Relaxed structures from a DFT study of a free-standing (011) film of 5 cation layers cut from antipolar orthorhombic (Pbca) HfO2; indexed on a 10.0 × 5.2 × 5.0 Å cell, bare

They can include metastable forms, forms that only their symmetry keeps from distorting, and reference structures, such as a clean host or a free molecule. Many lattices were held, and may come from another functional. Learned potentials proposed many of the starting structures, and made any amorphous part.

A film (20 Hf and 40 O atoms), relaxed in r2SCAN+rVV10:
60
Lattice="7.2538 0 0 0 9.9764 0 0 0 22.7" pbc="T T F"
O 1.522 0.787 6.985
O 5.163 0.979 7.141
O 1.641 5.924 7.143
O 0.325 3.517 7.741
O 5.54 7.304 7.741
Hf 3.286 1.274 7.753
Hf 7.07 1.571 7.81
O 5.085 4.841 7.767
Hf 3.492 6.18 7.815
Hf 7.013 5.777 7.925
O 3.17 3.13 8.296
O 3.145 8.056 8.437
O 6.94 9.645 9.171
Hf 5.096 8.642 9.274
O 1.077 1.707 9.438
O 0.477 7.029 9.441
O 3.469 0.232 9.469
O 5.746 2.09 9.555
Hf 4.806 3.844 9.583
O 3.172 5.361 9.583
Hf 1.595 8.736 9.648
Hf 1.517 3.651 9.68
O 6.841 4.736 9.692
O 5.082 7.058 10.465
O 3.195 2.994 10.781
Hf 6.95 1.127 11.028
O 2.568 7.886 11.159
O 5.269 9.741 11.202
O 1.562 0.115 11.291
Hf 6.809 6.099 11.261
Hf 3.549 1.111 11.439
O 1.541 5.105 11.408
O 0.538 2.897 11.542
O 5.089 4.752 11.499
Hf 3.407 6.115 11.673
O 7.162 7.982 11.92
O 5.277 2.07 12.236
Hf 1.587 8.639 13.02
O 3.517 9.726 13.008
O 7.186 0.372 13.118
Hf 1.51 3.748 13.051
O 4.609 7.078 13.146
Hf 5.553 8.831 13.119
O 6.889 5.221 13.231
O 2.627 2.043 13.262
O 2.027 6.694 13.262
Hf 5.262 3.653 13.427
O 3.419 4.658 13.53
O 7.213 3.068 14.263
O 7.187 8.115 14.404
Hf 3.344 0.787 14.776
Hf 6.865 1.192 14.885
Hf 7.074 6.259 14.948
Hf 3.289 6.558 14.889
O 5.273 9.828 14.933
O 4.819 2.315 14.96
O 2.779 8.505 14.958
O 1.462 0.935 15.559
O 5.197 5.965 15.557
O 1.586 5.773 15.715

A film (20 Hf and 40 O atoms), relaxed in r2SCAN+rVV10:
60
Lattice="7.2538 0 0 0 9.9764 0 0 0 23.1" pbc="T T F"
O 1.315 0.636 7.007
O 1.442 5.994 7.04
O 6.174 3.066 7.543
O 4.854 0.472 7.709
O 5.05 5.403 7.673
Hf 3.239 6.259 7.805
O 5.916 7.927 7.783
Hf 2.912 1.294 7.946
Hf 6.803 1.31 7.936
Hf 6.925 6.268 7.947
O 3.258 3.233 8.09
O 3.116 8.067 8.548
O 1.173 1.951 9.116
Hf 5.026 3.771 9.151
Hf 5.031 8.941 9.297
O 7.044 4.763 9.418
O 3.096 5.351 9.515
O 7.005 9.739 9.546
O 0.537 7.133 9.609
O 3.26 0.247 9.687
O 5.737 1.99 9.783
Hf 1.677 3.727 9.875
Hf 1.63 8.816 9.868
O 5.15 7.148 10.408
O 3.301 2.922 10.692
O 5.192 4.754 11.189
Hf 6.819 6.047 11.172
Hf 6.837 1.156 11.283
O 1.496 0.215 11.448
O 2.443 7.869 11.42
O 5.167 9.701 11.381
O 0.569 2.927 11.491
O 1.599 5.229 11.507
Hf 3.577 6.138 11.468
Hf 3.547 1.144 11.622
O 5.217 2.036 12.427
O 7.12 7.581 12.66
O 6.884 5.055 13.037
O 3.439 4.737 13.101
Hf 1.433 3.818 13.174
O 4.334 7.12 13.201
Hf 1.541 8.909 13.195
O 7.051 0.211 13.254
O 2.483 2.086 13.251
O 3.482 9.788 13.351
Hf 5.338 3.687 13.545
Hf 5.372 8.963 13.554
O 7.098 2.819 14.2
O 1.942 7.321 14.411
Hf 7.197 6.405 14.533
Hf 3.427 5.932 14.68
O 1.554 4.979 14.91
Hf 3.218 1.348 15.019
O 4.218 3.083 15.045
O 1.587 9.82 14.973
O 5.378 5.479 15.075
O 6.354 8.092 15.083
O 5.222 0.494 15.193
Hf 0.027 1.099 15.185
O 1.626 1.959 16.093

A film (20 Hf and 40 O atoms), relaxed in r2SCAN+rVV10:
60
Lattice="7.2538 0 0 0 9.9764 0 0 0 23.1" pbc="T T F"
O 1.243 0.574 7.012
O 1.44 5.899 7.033
O 6.096 3.036 7.516
O 5.006 5.368 7.593
O 4.795 0.439 7.672
Hf 3.218 6.254 7.813
O 5.84 7.877 7.76
Hf 2.861 1.244 7.917
Hf 6.732 1.274 7.919
Hf 6.89 6.222 7.883
O 3.189 3.19 8.09
O 3.045 8.089 8.488
O 1.103 1.931 9.101
Hf 4.985 3.774 9.107
Hf 4.957 8.882 9.272
O 6.969 4.748 9.389
O 3.182 5.302 9.516
O 0.557 7.075 9.479
O 6.906 9.731 9.518
O 3.206 0.245 9.662
O 5.666 1.992 9.763
Hf 1.666 3.728 9.785
Hf 1.541 8.813 9.828
O 5.064 7.088 10.358
O 3.26 2.937 10.688
Hf 6.847 6.077 11.145
Hf 6.817 1.206 11.241
O 2.487 7.889 11.307
O 1.463 0.221 11.423
O 5.248 4.762 11.36
O 1.616 5.208 11.387
O 5.075 9.725 11.391
O 0.57 2.941 11.456
Hf 3.506 1.172 11.593
Hf 3.548 6.123 11.556
O 7.052 7.961 11.928
O 5.223 2.071 12.429
Hf 1.362 8.684 13.014
Hf 1.542 3.875 13.069
O 7.047 5.268 13.137
O 7.068 0.305 13.23
O 3.511 4.683 13.192
O 4.456 7.071 13.233
O 2.616 2.126 13.265
Hf 5.407 8.798 13.27
O 3.273 9.646 13.361
Hf 5.448 3.894 13.481
O 1.92 6.822 13.581
O 7.208 2.946 14.105
O 7.056 8.073 14.465
Hf 3.343 1.132 14.828
Hf 3.344 5.999 14.878
Hf 6.79 1.245 14.953
O 1.753 4.615 14.971
Hf 0.33 6.22 14.986
O 5.128 9.927 15.035
O 4.841 2.501 15.072
O 5.403 5.414 15.156
O 1.451 0.905 15.56
O 1.978 6.805 16.088

A film (20 Hf and 40 O atoms), relaxed in r2SCAN+rVV10:
60
Lattice="7.2538 0 0 0 9.9764 0 0 0 23.1" pbc="T T F"
O 1.107 1.814 7.01
O 1.636 5.893 7.547
O 4.938 0.426 7.945
O 5.499 7.491 8.033
Hf 2.753 1.234 8.115
O 5.212 4.94 8.066
O 1.334 9.604 8.132
Hf 6.995 1.012 8.224
Hf 3.551 6.236 8.151
Hf 6.996 6.121 8.275
O 3.283 3.088 8.636
O 3.133 7.937 8.997
O 1.165 1.838 9.518
Hf 4.891 8.886 9.623
O 7.065 4.66 9.743
Hf 4.932 3.812 9.833
O 0.471 7.115 9.838
O 5.881 2.084 9.871
O 3.274 5.296 9.874
O 6.831 9.674 9.912
O 3.292 0.284 9.964
Hf 1.544 8.864 10.034
Hf 1.725 3.699 10.087
O 5.118 7.063 10.674
O 3.288 2.976 11.173
Hf 6.792 1.138 11.547
Hf 6.833 6.164 11.509
O 2.522 7.934 11.646
O 1.47 0.222 11.717
O 5.264 4.739 11.712
O 1.623 5.214 11.678
O 5.091 9.753 11.743
O 0.602 2.904 11.794
Hf 3.524 6.197 11.862
Hf 3.493 1.091 11.956
O 7.084 7.929 12.412
O 5.278 2.103 12.744
Hf 1.546 3.829 13.272
O 4.676 6.981 13.34
Hf 1.421 8.72 13.319
O 7.134 5.236 13.439
O 7.156 0.316 13.588
O 2.532 2.091 13.623
O 3.435 4.744 13.586
O 3.372 9.739 13.715
Hf 5.384 3.897 13.831
O 1.984 6.922 14.001
Hf 5.356 8.765 13.996
O 0.044 3.106 14.614
O 7.15 8.178 15.013
Hf 3.45 1.237 15.218
Hf 0.226 6.234 15.185
Hf 3.609 6.264 15.183
Hf 7.119 1.272 15.288
O 4.509 2.888 15.344
O 5.546 5.428 15.432
O 5.333 0.38 15.511
O 4.244 8.026 15.584
O 1.644 0.913 16.063
O 1.845 5.565 16.09

A film (20 Hf and 40 O atoms), relaxed in r2SCAN+rVV10:
60
Lattice="7.2538 0 0 0 9.9764 0 0 0 23.1" pbc="T T F"
O 1.313 0.631 7.001
O 1.441 6.005 7.028
O 6.175 3.065 7.533
O 4.851 0.473 7.702
O 5.047 5.404 7.666
Hf 3.237 6.267 7.795
O 5.906 7.927 7.775
Hf 2.91 1.292 7.94
Hf 6.801 1.309 7.929
Hf 6.923 6.271 7.937
O 3.255 3.231 8.085
O 3.11 8.074 8.54
O 1.17 1.95 9.109
Hf 5.024 3.771 9.139
Hf 5.026 8.943 9.292
O 7.048 4.764 9.405
O 3.083 5.358 9.503
O 7 9.74 9.541
O 0.53 7.136 9.6
O 3.258 0.249 9.684
O 5.734 1.991 9.775
Hf 1.675 3.726 9.865
Hf 1.626 8.817 9.861
O 5.144 7.155 10.404
O 3.295 2.924 10.69
O 5.185 4.76 11.158
Hf 6.814 6.044 11.16
Hf 6.832 1.157 11.277
O 1.492 0.216 11.442
O 2.438 7.867 11.411
O 5.164 9.704 11.378
O 0.566 2.926 11.484
O 1.596 5.228 11.502
Hf 3.574 6.134 11.457
Hf 3.543 1.147 11.619
O 5.213 2.04 12.424
O 7.115 7.578 12.65
O 6.873 5.049 13.026
O 3.442 4.73 13.095
O 7.046 0.208 13.248
Hf 1.429 3.815 13.164
O 4.33 7.117 13.192
Hf 1.535 8.906 13.184
O 2.482 2.085 13.253
O 3.477 9.785 13.345
Hf 5.366 8.961 13.544
Hf 5.336 3.678 13.563
O 7.1 2.813 14.202
O 1.936 7.318 14.399
Hf 7.192 6.402 14.519
Hf 3.422 5.932 14.67
O 1.55 4.977 14.898
Hf 3.212 1.338 15.018
O 1.582 9.812 14.966
O 4.216 3.072 15.058
O 5.373 5.474 15.069
O 6.352 8.089 15.072
O 5.217 0.486 15.188
Hf 0.023 1.089 15.184
O 1.621 1.943 16.099

A film (20 Hf and 40 O atoms), relaxed in r2SCAN+rVV10:
60
Lattice="7.2538 0 0 0 9.9764 0 0 0 22.7" pbc="T T F"
O 1.236 0.311 7.045
O 1.7 6.159 7.006
O 6.138 2.811 7.141
O 5.234 5.321 7.21
O 4.78 0.357 7.749
Hf 7.026 6.335 7.693
Hf 3.577 6.476 7.709
O 5.513 7.723 7.76
Hf 2.828 1.119 7.911
Hf 6.792 1.132 7.891
O 3.303 3.065 8.081
Hf 5.209 3.732 8.595
O 3.032 8.114 8.702
O 1.133 2.065 8.84
O 7.076 4.799 9.115
O 3.476 5.274 9.284
O 0.507 7.181 9.319
Hf 4.855 8.965 9.407
O 5.758 2.094 9.627
Hf 1.823 3.81 9.551
O 6.903 9.766 9.561
O 3.065 0.338 9.737
Hf 1.498 8.78 10.04
O 5.182 7.143 10.335
O 2.919 2.967 10.962
Hf 6.921 6.124 10.977
O 1.71 5.328 11.108
Hf 6.666 1.217 11.263
O 0.398 3.037 11.271
O 5.013 9.847 11.32
O 5.331 4.858 11.379
Hf 3.678 6.204 11.436
O 2.696 8.025 11.426
O 1.379 0.339 11.593
Hf 3.422 1.135 11.723
O 0.173 7.955 11.738
O 5.162 2.155 12.364
Hf 1.592 3.792 12.659
O 0.024 5.326 12.963
O 3.443 4.776 13.139
O 4.585 7.081 13.074
Hf 1.266 8.799 13.15
Hf 5.488 3.977 13.292
O 6.866 0.283 13.418
O 2.583 2.192 13.381
O 3.267 9.786 13.586
O 1.956 7.053 13.861
O 0.058 3.123 13.995
Hf 5.134 8.719 14.107
O 7.039 8.051 14.622
Hf 0.261 6.106 14.789
Hf 3.552 6.119 14.808
O 4.832 2.733 14.94
Hf 3.315 1.346 15.007
Hf 6.764 1.488 14.991
O 5.564 5.344 14.952
O 5.107 0.332 15.491
O 4.205 7.797 15.56
O 1.388 1.17 15.694
O 1.855 5.297 15.653
